Relaxed point defects in LaAl4 (I4/mmm)

Each is one defect in a periodic cell, named by the atoms that it adds and removes. Nearby atoms may have rearranged, and its site needn't be the most stable one. Unless it was free, the lattice is the bulk crystal's, which may come from another functional.

One interstitial H atom (Al8HLa2), relaxed in r2SCAN with the lattice free:
11
Lattice="4.317 4.3563 0.0007 4.3012 -4.3402 0.0005 -6.451 6.5104 -5.7313" pbc="T T T"
La -2.098 2.255 -5.578
H 0.083 5.803 -5.577
La -2.06 6.586 -5.578
Al -4.24 4.412 -4.282
Al 0.078 4.383 -4.29
Al 2.229 0.051 -2.729
Al 0.078 2.221 -2.696
Al 4.371 2.257 -2.699
Al 2.22 4.428 -2.725
Al 2.212 -2.098 -1.143
Al 2.228 2.212 -1.134
